Relaxed crystal structures

Zr6FeBi2 (P-62m), relaxed in LDA:
{"group": "P-62m", "cell": {"a": 7.792, "c": 3.57}, "sites": [["Zr", "3f", 0.391, 0, 0], ["Zr", "3g", 0.7642, 0, 0.5], ["Fe", "1a", 0, 0, 0], ["Bi", "2d", "1/3", "2/3", 0.5]]}

Zr6AuBi2 (P-62m), relaxed in r2SCAN:
{"group": "P-62m", "cell": {"a": 7.91, "c": 3.835}, "sites": [["Zr", "3f", 0.4016, 0, 0], ["Zr", "3g", 0.7509, 0, 0.5], ["Au", "1a", 0, 0, 0], ["Bi", "2d", "1/3", "2/3", 0.5]]}

Zr6FeAl2 (P-62m), relaxed in r2SCAN:
{"group": "P-62m", "cell": {"a": 7.954, "c": 3.332}, "sites": [["Zr", "3f", 0.3975, 0, 0], ["Zr", "3g", 0.7494, 0, 0.5], ["Fe", "1a", 0, 0, 0], ["Al", "2d", "1/3", "2/3", 0.5]]}
